Relaxed point defects in HfGe2O6 (C2/c)

Each is one defect in a periodic cell, named by the atoms that it adds and removes. Nearby atoms may have rearranged, and its site needn't be the most stable one. Unless it was free, the lattice is the bulk crystal's, which may come from another functional.

F in place of one O atom (FGe16Hf8O47, charge +1), loosely relaxed in r2SCAN:
72
Lattice="-10.1874 0 0.0137 -1.8772 9.2965 5.3284 1.8772 9.2965 -5.3284" pbc="T T T"
O -4.525 9.142 -5.223
O -7.323 8.827 -4.715
Ge -5.679 8.51 -4.058
Ge -1.663 8.542 -4.098
Hf 1.356 10.189 -4.039
O 0.063 11.613 -3.922
O -5.297 6.828 -3.812
O 0.031 8.731 -3.445
O -2.586 9.654 -3.104
O -7.933 13.802 -2.701
O -5.48 9.434 -2.582
O -0.614 4.362 -2.206
O -0.596 13.714 -2.21
O -8.256 9.846 -2.053
O -3.287 5.25 -1.878
O -3.282 14.536 -1.878
O -8.183 7.053 -1.502
Hf 0.491 8.304 -1.396
Ge -6.601 10.006 -1.352
Ge -2.532 10.1 -1.409
O -3.128 2.443 -1.303
Ge -7.699 5.398 -1.273
O -1.001 7.067 -1.324
O -3.134 11.732 -1.337
O -6.134 2.374 -1.159
Hf -4.655 3.659 -1.227
Ge -1.618 5.437 -1.243
Hf -4.654 12.939 -1.195
Ge -7.733 14.716 -1.188
Ge -1.618 14.751 -1.218
O -6.151 11.669 -1.077
O -0.865 9.889 -0.766
O -6.068 5.181 -0.575
O -6.066 14.492 -0.586
O -3.548 9.039 -0.438
O -8.865 4.665 -0.142
O -8.867 14.01 -0.06
O -6.435 9.03 0.093
O -1.539 4.995 0.452
O -1.567 14.277 0.465
O -9.25 8.68 0.62
O -4.191 4.074 0.797
O -4.209 13.357 0.8
F -9.087 2.312 1.21
Ge -3.507 8.571 1.249
O -9.045 11.45 1.168
O -4.178 6.962 1.326
Ge -7.602 8.414 1.267
Hf -10.612 10.272 1.272
O -4.155 16.217 1.311
Ge -2.519 3.92 1.443
Hf -5.568 5.623 1.439
O -1.882 11.56 1.375
Ge -8.63 13.119 1.431
Ge -2.532 13.176 1.44
Hf -5.61 14.918 1.438
Ge -8.61 4.082 1.458
O -7.232 6.718 1.511
O -1.838 8.72 1.908
O -6.973 4.025 2.081
O -6.982 13.362 2.085
O -4.468 9.679 2.219
O -9.785 13.772 2.588
O -7.361 9.294 2.76
O -10.145 9.846 3.284
O -10.057 7.076 3.855
Hf -1.382 8.332 3.911
Ge -8.474 10.008 3.918
Ge -4.423 10.106 3.913
O -2.877 7.086 4.059
O -2.764 9.901 4.596
O -5.422 9.023 4.878

F in place of one O atom (FGe16Hf8O47, charge -1), loosely relaxed in r2SCAN:
72
Lattice="-10.1874 0 0.0137 -1.8772 9.2965 5.3284 1.8772 9.2965 -5.3284" pbc="T T T"
O -7.37 8.738 -4.692
Ge -5.679 8.559 -4.106
Ge -1.626 8.578 -4.052
Hf -8.739 10.307 -4.068
O 0.013 11.634 -3.918
O -5.242 6.893 -3.792
O 0.047 8.766 -3.411
O -2.626 9.62 -3.046
O -7.908 13.755 -2.653
O -5.479 9.411 -2.578
O -0.486 4.599 -2.306
O -0.554 13.88 -2.27
O -8.27 9.878 -2.047
O -3.298 14.594 -1.952
O -3.233 5.283 -1.906
O -8.255 7.001 -1.556
Ge -7.701 5.347 -1.362
Hf -9.675 8.345 -1.387
Ge -6.603 10.114 -1.432
Ge -2.543 10.123 -1.369
Hf -4.598 3.677 -1.286
Ge -1.576 5.519 -1.279
O -1.059 7.182 -1.269
O -3.153 11.762 -1.337
Ge -1.655 14.87 -1.304
O -6.169 11.787 -1.194
Hf -4.644 13.04 -1.25
O -8.512 15.999 -1.211
O -6.051 2.419 -0.973
Ge -7.888 14.342 -0.952
O -6.036 5.216 -0.682
O -0.881 9.912 -0.734
O -6.091 14.489 -0.565
O -3.572 9.101 -0.378
O -8.779 4.685 -0.117
O -6.498 18.485 -0.004
O -6.422 9.334 0.124
F -10.009 12.206 0.109
O -1.453 4.97 0.385
O -1.525 14.325 0.359
O -9.189 8.806 0.594
O -4.139 4.109 0.736
O -4.149 13.426 0.757
O -9.059 2.206 1.186
O -4.058 6.886 1.239
Ge -8.583 12.993 1.243
Hf -5.586 5.65 1.325
Ge -3.425 8.521 1.273
Ge -7.534 8.58 1.256
Hf -10.538 10.435 1.264
O -4.117 16.244 1.275
Ge -8.644 3.886 1.449
Ge -2.477 3.972 1.41
O -7.075 6.899 1.356
Ge -2.473 13.247 1.391
Hf -5.603 14.951 1.407
O -1.949 11.583 1.524
O -8.74 11.272 1.839
O -1.757 8.74 1.888
O -6.936 13.376 2.048
O -6.974 4.129 2.052
O -4.491 9.506 2.272
O -9.683 13.839 2.399
O -7.336 9.188 2.878
O -10.172 9.782 3.277
Ge -8.489 10.153 3.807
Ge -4.383 10.1 3.913
O -4.942 11.756 3.884
O -3.051 7.248 3.99
Hf -11.534 8.277 3.951
O -2.723 9.92 4.569
O -5.44 9.174 4.965

F in place of one O atom (FGe16Hf8O47, atomic moments summing to 0.8 μB), loosely relaxed in r2SCAN:
72
Lattice="-10.1874 0 0.0137 -1.8772 9.2965 5.3284 1.8772 9.2965 -5.3284" pbc="T T T"
O -4.652 9.198 -5.12
O -7.427 8.606 -4.655
F -7.214 11.171 -4.122
Ge -5.772 8.456 -3.979
Ge -1.681 8.46 -3.992
Hf 1.297 10.102 -4.043
O -0.06 11.476 -3.98
O -5.254 6.805 -3.763
O 0.001 8.632 -3.355
O -2.657 9.529 -3.006
O -5.6 9.302 -2.458
O -0.564 4.357 -2.295
O -0.547 13.618 -2.274
O -8.395 9.946 -2.001
O -3.241 5.164 -1.897
O -3.214 14.546 -1.92
O -7.973 7.334 -1.643
Ge -6.716 10.158 -1.404
O -3.171 11.717 -1.377
Ge -1.565 5.382 -1.278
Ge -7.602 5.654 -1.309
Hf -9.672 8.305 -1.303
Ge -2.569 10.083 -1.342
O -6.198 11.817 -1.336
Hf -4.655 13.013 -1.331
Ge -7.684 14.694 -1.3
Ge -1.552 14.651 -1.267
O -0.944 16.282 -1.265
Hf -4.665 3.628 -1.247
O -0.949 7.015 -1.247
O -6.244 2.471 -1.042
O -0.895 9.866 -0.711
O -5.978 5.283 -0.642
O -6.036 14.527 -0.61
O -3.584 9.048 -0.349
O -8.807 5.361 -0.051
O -8.817 14.04 -0.118
O -6.516 9.578 0.231
O -1.443 4.767 0.359
O -1.487 14.068 0.383
O -4.185 4.021 0.747
O -9.201 8.735 0.693
O -4.224 13.331 0.729
Ge -8.613 4.069 1.209
O -3.883 6.755 1.249
O -9.184 11.562 1.234
Ge -3.444 8.437 1.286
Ge -7.518 8.669 1.338
Hf -10.642 10.268 1.326
Ge -2.518 3.83 1.381
Hf -5.524 5.665 1.381
O -2.02 11.442 1.39
Ge -2.569 13.1 1.376
Ge -8.673 13.218 1.42
Hf -5.612 14.862 1.421
O -4.109 16.113 1.376
O -6.872 7.061 1.47
O -1.797 8.679 1.941
O -6.961 4.25 2.029
O -7.001 13.33 2.065
O -4.571 9.319 2.314
O -9.747 4.551 2.511
O -9.748 13.965 2.594
O -7.409 9.453 2.898
O -10.214 9.887 3.361
O -9.997 7.081 3.826
Ge -4.5 9.966 3.937
O -5.11 11.599 3.921
Hf -11.548 8.264 3.963
Ge -8.574 10.1 4.045
O -2.825 9.799 4.585
O -5.487 8.965 4.994

F in place of one O atom (FGe16Hf8O47, charge -3), loosely relaxed in r2SCAN:
72
Lattice="-10.1874 0 0.0137 -1.8772 9.2965 5.3284 1.8772 9.2965 -5.3284" pbc="T T T"
O -7.451 8.747 -4.552
Ge -5.718 8.599 -4.055
Ge -1.661 8.527 -3.953
O -5.1 6.971 -3.92
Hf -8.794 10.313 -3.894
O -7.399 11.666 -3.925
O -0.18 11.513 -3.722
O -0.006 8.737 -3.286
O -2.8 9.315 -2.865
O -0.347 4.691 -2.503
O -0.407 14.078 -2.477
O -5.632 9.171 -2.38
O -3.13 5.318 -1.962
O -3.218 14.575 -2.04
O -8.328 9.86 -1.896
Ge -7.602 5.288 -1.554
O -8.269 6.926 -1.528
O -3.075 11.784 -1.454
O -2.966 2.537 -1.398
Hf -4.541 3.754 -1.358
Ge -1.478 5.374 -1.351
Hf -4.646 13.07 -1.359
Ge -1.579 14.842 -1.386
Hf -9.7 8.254 -1.28
Ge -6.648 10.093 -1.292
Ge -2.619 10.105 -1.302
O -6.076 11.734 -1.265
Ge -7.98 14.613 -1.347
O -1.008 7.027 -1.102
O -5.924 2.46 -1.028
O -5.959 5.298 -0.756
O -1.015 9.69 -0.657
O -5.977 14.504 -0.685
O -8.568 4.291 -0.455
O -3.773 9.366 -0.186
F -10.181 11.843 0.048
O -6.713 0.33 0.195
O -1.29 4.513 0.178
O -1.401 14.126 0.198
O -6.579 9.516 0.361
O -4.09 13.399 0.649
O -4.094 4.175 0.693
O -9.278 8.691 0.701
Ge -8.359 12.755 1.067
O -4.039 6.932 1.21
O -3.979 16.157 1.185
Ge -2.465 3.894 1.339
Ge -8.603 3.997 1.273
Hf -5.558 5.668 1.257
Hf -10.616 10.367 1.326
Ge -2.432 13.182 1.272
Hf -5.567 14.913 1.263
O -7.002 6.948 1.351
Ge -7.635 8.576 1.423
Ge -3.524 8.594 1.373
O -2.077 11.499 1.548
O -6.904 4.095 1.919
O -1.858 8.773 1.968
O -8.808 11.069 1.995
O -6.709 13.368 2.038
O -9.456 5.217 2.162
O -9.433 13.832 2.216
O -4.625 9.391 2.499
O -7.588 8.992 3.115
O -10.392 9.988 3.448
Ge -8.627 10.281 3.811
O -10.154 7.157 3.954
Hf -11.584 8.399 4.038
O -3.026 7.225 4.082
Ge -4.448 10.151 4.07
O -2.814 9.96 4.75
O -5.563 9.349 5.164

F in place of one O atom (FGe16Hf8O47, charge -2, atomic moments summing to 0.8 μB), loosely relaxed in r2SCAN:
72
Lattice="-10.1874 0 0.0137 -1.8772 9.2965 5.3284 1.8772 9.2965 -5.3284" pbc="T T T"
O -7.391 8.726 -4.675
Ge -5.678 8.587 -4.141
Ge -1.623 8.554 -4.053
Hf -8.73 10.312 -4.052
O 0.013 11.631 -3.874
O -5.2 6.928 -3.84
O 0.045 8.765 -3.409
O -2.656 9.566 -3.047
O -5.5 9.391 -2.575
O -0.474 4.542 -2.326
O -0.5 13.928 -2.282
O -8.278 9.886 -2.031
O -3.205 5.322 -1.909
O -3.274 14.58 -1.942
O -8.208 7.03 -1.551
O -3.023 2.501 -1.398
Ge -7.649 5.368 -1.395
Hf -9.668 8.34 -1.386
Ge -6.607 10.089 -1.414
Ge -2.573 10.107 -1.379
O -3.156 11.754 -1.358
Hf -4.57 3.718 -1.266
Ge -1.545 5.483 -1.304
O -1.007 7.135 -1.294
Hf -4.671 13.043 -1.265
Ge -1.633 14.851 -1.287
O -6.16 11.758 -1.187
Ge -7.941 14.472 -1.08
O -6.007 2.452 -0.962
O -5.992 5.265 -0.669
O -0.933 9.821 -0.738
O -6.071 14.488 -0.599
O -3.632 9.119 -0.376
O -8.731 4.65 -0.197
O -6.453 9.292 0.139
F -10.082 12.002 0.071
O -1.416 4.931 0.357
O -1.498 14.252 0.355
O -9.217 8.777 0.609
O -4.148 13.405 0.739
O -4.11 4.141 0.767
O -9.053 2.204 1.177
Ge -8.502 12.927 1.242
O -4.079 16.211 1.244
Hf -5.579 5.65 1.344
O -4.082 6.918 1.275
Ge -7.568 8.553 1.287
Ge -3.467 8.556 1.28
Hf -10.572 10.407 1.264
Ge -8.611 3.893 1.384
Ge -2.445 3.98 1.417
O -7.091 6.876 1.392
Ge -2.483 13.194 1.372
Hf -5.608 14.934 1.369
O -2.022 11.519 1.52
O -1.797 8.74 1.879
O -8.786 11.205 1.946
O -6.936 4.095 2.019
O -6.84 13.377 2.105
O -4.517 9.541 2.296
O -9.611 13.817 2.409
O -9.729 4.596 2.522
O -7.387 9.159 2.909
O -10.257 9.855 3.316
Ge -8.535 10.237 3.746
O -10.214 6.936 3.939
Hf -11.538 8.321 3.941
Ge -4.393 10.132 3.941
O -3.023 7.226 4.049
O -2.741 9.95 4.596
O -5.449 9.184 4.975
O -8.419 9.317 5.318

One O vacancy (Ge16Hf8O47, charge +2), loosely relaxed in r2SCAN:
71
Lattice="-10.1874 0 0.0137 -1.8772 9.2965 5.3284 1.8772 9.2965 -5.3284" pbc="T T T"
O -7.309 8.752 -4.695
Ge -5.626 8.707 -4.063
Ge -1.587 8.343 -4.014
Hf 1.393 10.183 -3.956
O -0.152 11.401 -3.878
O -7.323 11.465 -3.891
O 0.052 8.613 -3.337
O -2.742 9.207 -3.006
O -5.532 9.258 -2.412
O -0.521 4.472 -2.346
O -0.453 13.714 -2.299
O -3.248 5.233 -1.963
O -8.312 9.755 -1.917
O -3.191 14.455 -1.932
O -3.126 11.652 -1.588
Ge -2.637 9.984 -1.443
Ge -7.723 5.356 -1.266
Ge -1.575 5.394 -1.296
Hf 0.432 8.27 -1.303
Ge -6.655 9.946 -1.257
Hf -4.645 12.828 -1.289
Ge -1.521 14.692 -1.302
O -0.888 16.321 -1.291
O -3.29 2.369 -1.184
Hf -4.53 3.828 -1.242
O -8.287 6.983 -1.228
O -1.096 7.056 -1.183
O -6.127 11.59 -0.994
O -0.975 9.827 -0.762
O -5.884 14.642 -0.818
O -6.066 5.233 -0.552
O -8.714 4.253 -0.331
O -3.72 9.196 -0.31
O -6.523 8.946 0.216
O -6.58 0.566 0.27
O -1.47 4.658 0.293
O -1.413 14.123 0.343
O -9.349 8.701 0.745
O -4.209 13.317 0.674
O -4.181 4.147 0.792
O -9.179 11.503 1.016
Hf -0.592 10.288 1.223
Hf -5.579 14.935 1.239
O -6.834 16.397 1.234
Ge -3.619 8.626 1.335
O -2.04 11.547 1.336
Ge -2.542 13.218 1.331
O -3.899 15.954 1.27
Ge -8.661 3.803 1.358
Ge -2.503 3.781 1.414
O -4.319 7.018 1.366
Ge -7.718 8.522 1.412
Hf -5.581 5.576 1.469
O -1.925 8.75 1.945
O -7.003 4.048 2.043
O -7.442 6.793 1.976
Ge -8.548 12.745 2.004
O -6.906 13.413 1.988
O -9.603 4.918 2.362
O -4.595 9.663 2.357
O -9.612 14.084 2.39
O -7.473 9.435 2.884
Ge -8.709 6.145 3.236
O -10.303 10.058 3.279
O -9.792 7.413 3.711
O -8.175 11.958 3.673
Ge -8.66 10.224 3.913
Hf -11.554 8.36 3.958
Ge -4.486 10.047 4.06
O -2.799 9.846 4.654
O -5.475 8.933 4.994

One Hf vacancy (Ge16Hf7O48, charge -4), loosely relaxed in r2SCAN:
71
Lattice="-10.1874 0 0.0137 -1.8772 9.2965 5.3284 1.8772 9.2965 -5.3284" pbc="T T T"
O -4.586 9.335 -5.089
O -7.311 8.41 -4.684
Ge -5.737 8.547 -3.982
Ge -1.629 8.548 -3.996
O -5.134 6.895 -3.824
O -6.836 11.184 -3.528
O -0.055 8.413 -3.293
O -2.78 9.338 -2.89
O -0.551 13.44 -2.494
O -0.485 4.809 -2.428
O -5.623 9.143 -2.343
O -3.277 5.297 -1.961
O -3.141 14.557 -1.987
O -8.489 9.899 -1.731
Ge -6.796 10.292 -1.642
O -3.075 11.752 -1.465
Hf -4.69 3.725 -1.361
Hf 0.473 8.395 -1.401
Ge -1.426 14.556 -1.443
Ge -7.616 14.828 -1.382
O -0.802 16.17 -1.383
Ge -1.629 5.532 -1.265
O -8.442 6.876 -1.265
Ge -2.618 10.064 -1.308
Hf -4.555 13.022 -1.285
O -6.171 2.456 -1.181
Ge -7.817 5.263 -1.204
O -6.066 11.84 -1.116
O -1.191 7.175 -0.988
O -6.103 5.263 -0.66
O -0.956 9.912 -0.678
O -5.967 14.594 -0.686
O -8.694 4.147 -0.153
O -8.759 14.107 -0.218
O -3.711 9.367 -0.144
O -6.546 9.535 0.079
O -1.478 4.59 0.212
O -1.363 13.929 0.202
O -4.233 4.159 0.624
O -9.291 8.741 0.75
O -4.117 13.393 0.733
O -2.407 1.887 0.879
O -9.181 11.57 1.129
Ge -2.596 3.579 1.153
Ge -7.552 8.684 1.198
O -4.109 16.192 1.178
Hf -5.561 5.725 1.341
O -4.096 7.007 1.255
Hf -10.654 10.241 1.347
Ge -8.665 13.22 1.294
Hf -5.56 14.957 1.341
O -7.027 7.006 1.429
Ge -2.457 13.219 1.388
Ge -8.526 3.581 1.528
Ge -3.569 8.685 1.481
O -1.941 11.569 1.554
O -1.831 8.742 1.931
O -7.005 13.395 1.95
O -6.89 4.16 2.058
O -9.646 4.588 2.47
O -9.758 13.931 2.479
O -4.574 9.541 2.597
O -7.408 9.374 2.82
O -10.165 9.91 3.358
O -9.931 7.175 3.666
O -5.056 11.841 3.796
Ge -8.503 10.064 3.987
Hf -11.595 8.392 4.08
Ge -4.325 10.293 4.319
O -2.633 9.897 4.411
O -5.497 9.142 5.021

One Hf vacancy (Ge16Hf7O48, charge -3, atomic moments summing to 0.9 μB), loosely relaxed in r2SCAN:
71
Lattice="-10.1874 0 0.0137 -1.8772 9.2965 5.3284 1.8772 9.2965 -5.3284" pbc="T T T"
O -4.589 9.368 -5.093
O -7.326 8.462 -4.727
Ge -5.744 8.557 -4.014
Ge -1.624 8.557 -3.961
O -5.151 6.904 -3.868
O -6.889 11.188 -3.507
O -0.041 8.462 -3.252
O -2.778 9.373 -2.884
O -0.551 13.392 -2.486
O -0.482 4.81 -2.417
O -5.629 9.139 -2.368
O -3.289 5.303 -1.96
O -3.129 14.55 -1.994
O -8.465 9.88 -1.67
Ge -6.768 10.331 -1.705
Hf -4.705 3.74 -1.37
O -3.062 11.766 -1.436
Ge -1.416 14.528 -1.445
Ge -7.602 14.814 -1.38
Ge -1.642 5.52 -1.269
Hf 0.43 8.336 -1.35
Ge -2.62 10.077 -1.292
Hf -4.541 13.035 -1.276
O -6.181 2.468 -1.21
Ge -7.829 5.232 -1.202
O -8.477 6.84 -1.231
O -6.052 11.844 -1.106
O -1.22 7.171 -0.982
O -6.116 5.255 -0.654
O -0.961 9.903 -0.662
O -5.955 14.6 -0.688
O -8.693 4.095 -0.162
O -8.762 14.106 -0.23
O -3.736 9.38 -0.14
O -6.609 9.528 0.048
O -1.475 4.602 0.219
O -1.357 13.935 0.21
O -4.23 4.144 0.623
O -4.116 13.414 0.739
O -9.3 8.736 0.76
O -2.349 1.893 0.859
Ge -2.591 3.588 1.15
O -9.17 11.575 1.122
O -4.099 6.999 1.245
Ge -7.574 8.661 1.219
O -4.097 16.202 1.22
Hf -5.562 5.708 1.34
Hf -10.654 10.276 1.346
Ge -8.665 13.231 1.288
Hf -5.562 14.972 1.341
O -7.024 6.998 1.438
Ge -2.457 13.231 1.393
Ge -8.53 3.587 1.531
Ge -3.547 8.661 1.46
O -1.95 11.576 1.56
O -1.821 8.738 1.92
O -7.007 13.415 1.943
O -6.892 4.144 2.059
O -9.648 4.599 2.461
O -9.765 13.934 2.471
O -4.506 9.531 2.634
O -7.384 9.382 2.819
O -10.159 9.9 3.341
O -9.901 7.168 3.66
O -5.069 11.846 3.786
O -2.644 6.839 3.909
Hf -11.55 8.332 4.027
Ge -8.5 10.076 3.973
O -2.658 9.879 4.348
Ge -4.354 10.335 4.388
O -5.493 9.143 5.05

One interstitial O atom (Ge16Hf8O49, charge -2), loosely relaxed in r2SCAN:
73
Lattice="-10.1874 0 0.0137 -1.8772 9.2965 5.3284 1.8772 9.2965 -5.3284" pbc="T T T"
O -4.676 9.473 -4.916
O -7.437 8.708 -4.578
Ge -5.763 8.438 -3.991
Hf 1.392 10.246 -3.956
Ge -1.679 8.536 -3.904
O -0.244 11.335 -3.909
O -7.473 11.681 -3.931
O -5.28 6.774 -3.78
O 0.004 8.66 -3.293
O -2.731 9.41 -2.813
O -0.461 4.643 -2.411
O -5.648 9.127 -2.367
O -0.697 13.566 -2.368
O -3.17 14.54 -2.027
O -3.237 5.168 -1.93
O -8.345 9.857 -1.926
O -8.242 7.009 -1.483
Ge -1.363 14.953 -1.458
Ge -7.688 5.354 -1.354
Hf -4.634 3.575 -1.312
Ge -1.591 5.382 -1.281
Hf -9.727 8.276 -1.269
Ge -6.66 10.107 -1.326
O -6.083 11.747 -1.267
O -3.169 11.725 -1.334
Hf -4.616 13.079 -1.315
O -6.128 2.335 -1.211
Ge -2.619 10.071 -1.186
Ge -7.87 14.962 -1.203
O -9.723 15.515 -1.21
O -1.047 7.034 -1.09
O -6.035 5.158 -0.706
O -0.9 9.872 -0.651
O -6.057 14.563 -0.628
O -8.476 13.523 -0.304
O -8.782 4.549 -0.235
O -3.592 9.162 -0.068
O -1.463 4.565 0.273
O -6.557 9.487 0.306
O -1.521 14.464 0.251
O -4.25 3.967 0.686
O -9.258 8.666 0.732
O -4.132 13.412 0.711
O -3.995 6.754 1.076
Ge -2.601 3.713 1.326
Hf -5.551 5.58 1.333
O -8.997 11.346 1.301
O -1.76 11.732 1.333
Ge -8.526 13.022 1.346
Ge -2.42 13.359 1.26
Hf -5.589 14.88 1.348
Ge -8.718 4.024 1.444
O -6.999 6.898 1.381
Ge -7.583 8.537 1.361
Hf -10.647 10.276 1.373
O -4.133 16.19 1.355
Ge -3.479 8.365 1.554
O -7.009 4.107 1.998
O -1.758 8.715 1.987
O -6.889 13.282 2.022
O -9.662 5.116 2.426
O -4.579 9.494 2.365
O -9.665 13.898 2.385
O -7.423 9.173 2.981
O -10.232 9.901 3.412
O -3.356 7.457 3.568
Hf -11.56 8.229 4.023
Ge -4.446 9.993 4.04
O -4.975 11.665 3.968
Ge -8.564 9.963 4.059
O -9.606 7.475 4.181
O -2.775 9.839 4.68
O -5.563 9.175 5.129

One interstitial O atom (Ge16Hf8O49, charge -1, atomic moments summing to 0.9 μB), loosely relaxed in r2SCAN:
73
Lattice="-10.1874 0 0.0137 -1.8772 9.2965 5.3284 1.8772 9.2965 -5.3284" pbc="T T T"
O -4.671 9.486 -4.961
O -7.412 8.71 -4.583
Ge -5.735 8.496 -3.97
Ge -1.633 8.512 -3.951
Hf -8.781 10.25 -3.955
O -0.233 11.33 -3.962
O -7.432 11.659 -3.951
O -5.201 6.846 -3.786
O 0.033 8.66 -3.311
O -2.721 9.356 -2.867
O -0.48 4.572 -2.36
O -5.622 9.227 -2.375
O -0.732 13.464 -2.32
O -3.192 14.525 -1.987
O -3.229 5.195 -1.92
O -8.353 9.88 -1.929
O -8.201 7.054 -1.456
O -3.166 11.71 -1.389
Ge -1.445 14.797 -1.373
O -6.149 2.392 -1.25
Hf -4.631 3.611 -1.326
Ge -7.668 5.395 -1.325
Hf -9.716 8.283 -1.28
Ge -6.682 10.134 -1.312
Ge -2.595 10.071 -1.274
Hf -4.613 13.037 -1.302
O 0.312 15.571 -1.333
Ge -1.579 5.377 -1.25
O -6.14 11.786 -1.225
Ge -7.691 14.936 -1.234
O -1.028 7.031 -1.106
O -6.012 5.193 -0.686
O -0.915 9.86 -0.661
O -5.988 14.577 -0.628
O -8.569 13.722 -0.28
O -8.772 4.584 -0.224
O -3.647 9.188 -0.189
O -1.47 4.606 0.325
O -6.544 9.472 0.302
O -1.461 14.244 0.304
O -4.241 3.981 0.68
O -9.255 8.686 0.726
O -4.152 13.373 0.726
O -3.967 6.769 1.175
O -9.078 11.443 1.235
Ge -2.601 3.707 1.342
Ge -8.558 13.104 1.346
Ge -2.466 13.25 1.331
O -4.047 16.153 1.301
Ge -8.685 3.999 1.428
Hf -5.54 5.587 1.351
O -6.995 6.894 1.402
Ge -3.484 8.435 1.389
Ge -7.581 8.534 1.357
Hf -10.648 10.268 1.367
O -1.886 11.599 1.401
Hf -5.549 14.908 1.375
O -6.988 4.102 2.009
O -1.815 8.693 1.993
O -6.91 13.331 2.004
O -9.653 5.063 2.428
O -4.592 9.342 2.413
O -9.675 13.948 2.418
O -7.443 9.186 2.973
O -10.228 9.887 3.387
O -3.354 7.352 3.908
O -4.983 11.681 3.891
Hf -11.578 8.258 4.037
Ge -8.564 10.021 4.034
Ge -4.436 10.026 4.022
O -9.668 7.407 4.139
O -2.763 9.86 4.65
O -5.543 9.191 5.103

One interstitial Hf atom (Ge16Hf9O48, charge +4), loosely relaxed in r2SCAN:
73
Lattice="-10.1874 0 0.0137 -1.8772 9.2965 5.3284 1.8772 9.2965 -5.3284" pbc="T T T"
O -4.79 9.345 -4.887
O -7.585 8.361 -4.448
Ge -1.759 8.649 -4.004
Hf -8.75 10.345 -3.965
Ge -5.833 8.366 -3.869
O -0.03 11.598 -3.819
O 0.016 8.425 -3.435
O -0.409 5.218 -2.808
O -2.652 9.521 -2.794
O -5.773 8.866 -2.195
O -3.163 5.246 -2.091
O -3.198 14.617 -2.058
O -8.382 9.899 -1.941
O -8.522 7.036 -1.823
Ge -7.686 14.673 -1.461
Hf -4.523 3.596 -1.427
Ge -1.567 5.601 -1.403
O -6.005 11.647 -1.415
Hf -4.639 13.017 -1.439
Ge -1.551 14.715 -1.429
Ge -7.597 5.581 -1.293
Ge -6.686 10.052 -1.262
O -2.937 11.977 -1.298
Hf 0.332 8.53 -1.175
Ge -2.588 10.271 -1.223
O -1.159 7.263 -1.101
O -5.927 5.213 -0.847
O -6.032 14.5 -0.775
O -0.957 16.254 -0.672
O -0.934 10.04 -0.544
O -8.66 4.489 -0.44
O -8.782 13.806 -0.374
O -3.718 0.28 -0.14
O -3.734 9.497 -0.144
O -1.283 4.618 0.012
O -1.415 14.078 0.274
O -6.67 9.657 0.448
O -4.074 4.135 0.581
O -4.196 13.415 0.63
O -9.296 8.75 0.763
O -7.094 6.839 0.897
O -9.067 2.153 1.113
O -4.012 6.924 1.142
O -4.152 16.302 1.11
Ge -8.54 3.831 1.201
Ge -2.398 3.96 1.213
Hf -5.475 5.644 1.188
Ge -3.57 8.599 1.343
Ge -8.568 13.244 1.264
Ge -2.596 13.154 1.297
Hf -5.572 14.951 1.254
Ge -7.602 8.467 1.359
O -9.277 11.671 1.42
O -7.204 16.006 1.398
Hf -10.678 10.353 1.522
Hf -0.831 15.85 1.453
O -2.033 11.592 1.729
O -6.891 4.113 1.866
O -6.93 13.341 1.925
O -1.917 8.749 2.065
O -9.593 14.454 2.205
O -9.659 4.664 2.271
O -4.666 9.184 2.579
O -2.265 4.879 2.731
O -7.571 8.733 3.092
O -10.158 9.836 3.485
O -4.754 11.833 3.745
O -10.166 7.014 3.815
Hf -11.546 8.345 4.004
Ge -4.411 10.149 4.013
Ge -8.437 9.898 4.107
O -7.757 11.502 4.055
O -2.777 9.828 4.708

One interstitial Ge atom (Ge17Hf8O48, charge +4), loosely relaxed in r2SCAN:
73
Lattice="-10.1874 0 0.0137 -1.8772 9.2965 5.3284 1.8772 9.2965 -5.3284" pbc="T T T"
O -7.537 7.844 -4.384
O -7.378 11.439 -4.056
Ge -1.673 8.451 -3.977
O -4.972 6.891 -3.837
Ge -5.821 8.371 -3.797
Hf 1.189 10.358 -3.826
O -0.293 11.533 -3.734
O -0.036 8.676 -3.289
O -2.928 9.021 -2.885
O -0.303 4.798 -2.548
O -0.4 13.98 -2.443
O -5.712 9.297 -2.349
O -3.112 5.168 -2.067
O -3.248 14.341 -1.979
O -8.437 9.871 -1.885
Ge -1.619 15.034 -1.748
O -8.256 7.061 -1.462
Ge -7.535 14.893 -1.542
Ge -1.476 5.37 -1.359
O -3.453 11.33 -1.372
Hf -4.657 12.823 -1.351
O -2.976 2.49 -1.346
Hf -4.502 3.694 -1.34
Ge -7.664 5.449 -1.344
Hf 0.396 8.277 -1.261
Ge -2.797 9.718 -1.277
Ge -6.8 10.17 -1.232
O -6.375 11.859 -1.204
O -5.995 2.415 -1.084
O -1.095 7.04 -1.101
O -0.61 16.329 -0.952
O -5.999 5.236 -0.739
O -1.082 9.762 -0.712
O -6.004 14.525 -0.74
O -8.655 4.331 -0.428
O -8.737 14.362 -0.169
O -3.667 8.664 -0.144
O -7.585 0.051 0.025
O -1.273 4.486 0.14
O -1.363 14.374 0.161
O -6.557 9.53 0.378
O -4.09 4.254 0.632
O -4.075 13.368 0.588
Ge -10.086 15.455 0.56
O -9.263 8.764 0.718
O -9.114 11.631 0.923
O -3.859 16.062 1.033
Ge -8.625 3.769 1.25
Hf -0.47 10.363 1.169
Ge -8.455 13.173 1.221
Ge -2.426 13.321 1.24
Ge -2.456 3.935 1.306
Hf -5.652 5.541 1.344
O -1.861 11.697 1.263
Hf -5.409 14.905 1.256
O -7.026 6.899 1.387
Ge -7.608 8.555 1.393
Ge -3.455 8.447 1.576
O -6.961 4.02 1.924
O -6.877 13.341 1.937
O -3.956 6.757 1.996
O -1.796 8.837 2.123
O -9.568 14.368 2.133
O -9.677 4.73 2.307
O -4.555 9.429 2.514
O -7.514 9.074 3.08
O -10.141 10.19 3.174
O -9.973 7.227 3.656
Ge -8.541 10.148 3.998
Hf -11.244 8.666 4.063
Ge -4.402 10.111 4.116
O -2.729 9.82 4.812
O -5.578 9.364 5.194
